Relaxed structures: Fm-3m HfO2(110) on P-4m2 AlInAs2(100) [zincblende (110)]

4 cells of HfO2(110) on 3 of AlInAs2(100), with [1-10] along [011]; the film is strained by +1.4% and +0.6% in the plane and −0.8% along its normal. The learned potential PET-MAD placed the film on the substrate, for up to three pairs of terminations. DFT then relaxed up to 6 Å on each side of the interface, with the rest of the substrate held and the rest of the film rigid, and the same atoms of each slab alone.

The strained slab of Fm-3m HfO2(110) alone (44 Hf and 88 O atoms), relaxed in r2SCAN+rVV10:
132
Lattice="4.1398 5.8982 0 -8.2796 5.8982 0 0 0 32" pbc="T T F"
O -0.076 3.675 6.976
O -2.255 5.225 7.032
O -4.216 6.625 6.976
O 1.993 6.623 6.976
O -6.394 8.175 7.033
O -0.184 8.176 7.033
O -2.146 9.572 6.976
O -4.324 11.125 7.033
Hf -0.194 1.551 7.304
Hf -4.333 4.5 7.304
Hf 1.876 4.5 7.304
Hf -2.264 7.45 7.304
Hf -1.184 4.463 8.57
Hf -5.323 7.412 8.57
Hf 0.886 7.412 8.57
Hf -3.253 10.361 8.57
O -1.279 2.324 8.816
O -5.419 5.274 8.816
O 0.791 5.273 8.817
O -3.348 8.223 8.817
O -3.313 3.764 8.851
O -7.453 6.713 8.851
O -1.243 6.713 8.851
O -5.382 9.662 8.851
O -1.676 4.809 10.622
O -5.815 7.759 10.622
O 0.393 7.758 10.622
O -3.746 10.708 10.622
Hf 0.2 1.282 10.801
O 0.42 3.325 10.773
Hf -3.939 4.232 10.801
Hf 2.27 4.23 10.8
O -3.72 6.275 10.773
O 2.491 6.274 10.773
Hf -1.869 7.18 10.8
O -1.649 9.223 10.773
O -0.87 2.032 12.468
O -2.932 3.497 12.468
Hf -0.866 4.239 12.468
O -5.01 4.981 12.468
O 1.2 4.981 12.468
O -7.072 6.446 12.468
O -0.862 6.446 12.468
Hf -5.006 7.188 12.468
Hf 1.204 7.188 12.468
O -2.94 7.93 12.468
O -5.002 9.395 12.468
Hf -2.936 10.137 12.468
Hf 0.169 1.29 14.234
O 0.173 3.496 14.234
Hf -3.971 4.239 14.234
Hf 2.239 4.239 14.234
O -1.905 4.981 14.235
O -3.967 6.446 14.234
O 2.243 6.446 14.234
Hf -1.901 7.188 14.234
O -6.045 7.93 14.235
O 0.165 7.93 14.235
O -1.897 9.395 14.234
O -3.975 10.88 14.235
O -0.87 2.032 16.001
O -2.932 3.497 16.001
Hf -0.866 4.239 16.001
O -5.01 4.981 16.001
O 1.2 4.981 16.001
O -7.072 6.446 16.001
O -0.862 6.446 16.001
Hf -5.006 7.188 16.001
Hf 1.204 7.188 16.001
O -2.94 7.93 16.001
O -5.002 9.395 16.001
Hf -2.936 10.137 16.001
Hf 0.169 1.29 17.767
O 0.173 3.496 17.767
Hf -3.971 4.239 17.767
Hf 2.239 4.239 17.767
O -1.905 4.981 17.768
O -3.967 6.446 17.767
O 2.243 6.446 17.767
Hf -1.901 7.188 17.767
O -6.045 7.93 17.768
O 0.165 7.93 17.768
O -1.897 9.395 17.767
O -3.975 10.88 17.768
O -0.87 2.032 19.534
O -2.932 3.497 19.534
Hf -0.866 4.239 19.534
O -5.01 4.981 19.534
O 1.2 4.981 19.534
O -7.072 6.446 19.534
O -0.862 6.446 19.534
Hf -5.006 7.188 19.534
Hf 1.204 7.188 19.534
O -2.94 7.93 19.534
O -5.002 9.395 19.534
Hf -2.936 10.137 19.534
Hf 0.201 1.281 21.192
O 0.425 3.321 21.229
Hf -3.939 4.23 21.192
Hf 2.271 4.23 21.192
O -3.715 6.271 21.229
O 2.494 6.271 21.229
Hf -1.869 7.179 21.192
O -1.645 9.22 21.229
O -1.669 4.806 21.391
O -5.809 7.755 21.391
O 0.401 7.755 21.391
O -3.739 10.704 21.391
O -1.298 2.336 23.209
O -3.333 3.78 23.152
O -5.438 5.285 23.209
O 0.772 5.285 23.209
O -7.473 6.729 23.152
O -1.263 6.729 23.152
O -3.368 8.235 23.209
O -5.403 9.678 23.152
Hf -1.194 4.468 23.442
Hf -5.333 7.417 23.442
Hf 0.876 7.417 23.442
Hf -3.264 10.366 23.442
Hf -0.199 1.553 24.714
Hf -4.339 4.502 24.714
Hf 1.871 4.502 24.714
Hf -2.269 7.451 24.714
O -0.076 3.672 25.046
O -2.254 5.228 24.985
O -4.216 6.621 25.046
O 1.994 6.621 25.046
O -6.394 8.177 24.985
O -0.184 8.177 24.985
O -2.146 9.57 25.046
O -4.324 11.126 24.985

The interface (18 Al, 36 As, 44 Hf, 18 In and 88 O atoms), relaxed in r2SCAN+rVV10:
204
Lattice="4.1398 5.8982 0 -8.2796 5.8982 0 0 0 57.6" pbc="T T F"
As -0.004 1.471 6.961
As -4.144 7.369 6.961
As -0.004 7.369 6.961
Al -2.074 2.555 7.704
Al -6.213 8.454 7.704
Al -2.074 8.454 7.704
In 0.002 0.035 9.193
In -4.138 5.933 9.193
In 0.002 5.933 9.193
As -2.07 4.321 9.371
As 2.07 4.321 9.371
As -2.069 10.219 9.371
As 0 1.577 11.358
Al -2.07 2.933 11.413
As -4.14 7.475 11.358
As 0 7.475 11.358
Al -6.21 8.831 11.413
Al -2.07 8.831 11.413
In 0 0 13.456
As -2.07 4.297 13.456
As 2.07 4.297 13.456
In -4.14 5.898 13.456
In 0 5.898 13.456
As -2.07 10.195 13.456
As 0 1.601 15.526
Al -2.07 2.949 15.526
Al 2.07 2.949 15.526
As -4.14 7.499 15.526
As 0 7.499 15.526
Al -2.07 8.847 15.526
In 0 0 17.596
As -2.07 4.297 17.596
As 2.07 4.297 17.596
In -4.14 5.898 17.596
In 0 5.898 17.596
As -2.07 10.195 17.596
As 0 1.601 19.666
Al -2.07 2.949 19.666
Al 2.07 2.949 19.666
As -4.14 7.499 19.666
As 0 7.499 19.666
Al -2.07 8.847 19.666
In 0 0 21.736
As -2.07 4.297 21.736
As 2.07 4.297 21.736
In -4.14 5.898 21.736
In 0 5.898 21.736
As -2.07 10.195 21.736
As 0 1.601 23.806
Al -2.07 2.949 23.806
Al 2.07 2.949 23.806
As -4.14 7.499 23.806
As 0 7.499 23.806
Al -2.07 8.847 23.806
In -4.141 5.888 25.841
As -2.103 4.264 25.91
As 2.081 4.35 25.857
In -8.252 5.911 25.853
In -0.032 5.912 25.945
As -2.06 10.175 25.864
As 0.024 1.785 27.779
As -4.116 7.571 27.883
Al -2.175 2.866 27.978
Al 2.13 3.054 27.953
Al -2.001 8.864 27.961
As -0.04 7.335 28.176
In -4.26 5.622 29.523
In -8.19 5.961 29.65
As -2.174 10.087 30.037
As -2.222 4.12 30.097
As 2.322 4.251 30.089
In 0.031 5.391 30.147
O 0.183 1.367 31.25
O -0.242 5.584 32.321
O -5.002 7.901 32.55
O -5.066 3.626 32.738
Hf -3.124 4.199 32.772
O -2.742 6.334 32.767
Hf -7.045 7.296 32.807
O 1.131 8.014 32.794
Hf -5.067 9.964 32.83
Hf -0.874 7.401 32.932
O 1.269 3.461 33.006
O -3.313 11.086 32.966
O -1.746 3.769 34.237
Hf 0.149 4.569 34.2
O 2.31 5.386 34.208
Hf -3.969 7.17 34.219
O -0.039 1.77 34.386
O -4.042 4.998 34.493
O -2.012 8.099 34.499
Hf -2.089 10.328 34.46
Hf -2.075 1.582 34.577
O -5.951 6.574 34.633
O -0.002 6.595 34.647
O -4.186 9.304 34.584
O 0.817 3.935 36.06
O -3.216 2.431 36.16
O -3.356 6.81 36.235
O -3.304 11.15 36.196
Hf 0.969 1.468 36.26
Hf 3.003 4.437 36.286
Hf -1.17 7.415 36.339
O -1.223 9.69 36.318
Hf -3.214 4.549 36.378
O -1.339 5.345 36.412
O 2.889 6.712 36.355
O -5.54 8.331 36.53
O -0.094 2.266 38.055
O -2.156 3.731 38.054
Hf -0.09 4.473 38.054
O -4.234 5.215 38.055
O 1.976 5.215 38.055
O -6.296 6.68 38.054
O -0.086 6.68 38.054
Hf -4.23 7.422 38.054
Hf 1.98 7.422 38.054
O -2.164 8.165 38.055
O -4.226 9.629 38.054
Hf -2.16 10.371 38.054
Hf 0.945 1.524 39.821
O 0.949 3.731 39.821
Hf -3.195 4.473 39.821
Hf 3.015 4.473 39.821
O -1.129 5.215 39.821
O -3.191 6.68 39.821
O 3.019 6.68 39.821
Hf -1.125 7.422 39.821
O -5.269 8.165 39.821
O 0.941 8.165 39.821
O -1.121 9.629 39.821
O -3.199 11.114 39.821
O -0.094 2.266 41.588
O -2.156 3.731 41.587
Hf -0.09 4.473 41.587
O -4.234 5.215 41.588
O 1.976 5.215 41.588
O -6.296 6.68 41.587
O -0.086 6.68 41.587
Hf -4.23 7.422 41.587
Hf 1.98 7.422 41.587
O -2.164 8.165 41.588
O -4.226 9.629 41.587
Hf -2.16 10.371 41.587
Hf 0.945 1.524 43.354
O 0.949 3.731 43.354
Hf -3.195 4.473 43.354
Hf 3.015 4.473 43.354
O -1.129 5.215 43.354
O -3.191 6.68 43.354
O 3.019 6.68 43.354
Hf -1.125 7.422 43.354
O -5.269 8.165 43.354
O 0.941 8.165 43.354
O -1.121 9.629 43.354
O -3.199 11.114 43.354
O -0.094 2.266 45.121
O -2.156 3.731 45.12
Hf -0.09 4.473 45.12
O -4.234 5.215 45.121
O 1.976 5.215 45.121
O -6.296 6.68 45.12
O -0.086 6.68 45.12
Hf -4.23 7.422 45.12
Hf 1.98 7.422 45.12
O -2.164 8.165 45.121
O -4.226 9.629 45.12
Hf -2.16 10.371 45.12
Hf 0.977 1.515 46.778
O 1.201 3.556 46.815
Hf -3.163 4.465 46.778
Hf 3.046 4.465 46.778
O -2.939 6.505 46.815
O 3.271 6.505 46.815
Hf -1.093 7.414 46.778
O -0.869 9.454 46.815
O -0.893 5.04 46.977
O -5.033 7.989 46.977
O 1.177 7.989 46.977
O -2.963 10.939 46.977
O -2.557 4.014 48.738
O -6.697 6.963 48.738
O -0.487 6.963 48.738
O -4.627 9.912 48.738
O -0.522 2.57 48.795
O -4.662 5.519 48.795
O 1.548 5.519 48.795
O -2.592 8.469 48.795
Hf -0.418 4.702 49.029
Hf -4.557 7.651 49.029
Hf 1.652 7.651 49.029
Hf -2.487 10.601 49.029
Hf 0.577 1.787 50.3
Hf -3.563 4.737 50.3
Hf 2.647 4.737 50.3
Hf -1.493 7.686 50.3
O 0.7 3.906 50.632
O -1.478 5.462 50.572
O -3.44 6.855 50.632
O 2.77 6.856 50.632
O -5.618 8.411 50.572
O 0.592 8.411 50.572
O -1.37 9.805 50.632
O -3.548 11.36 50.572
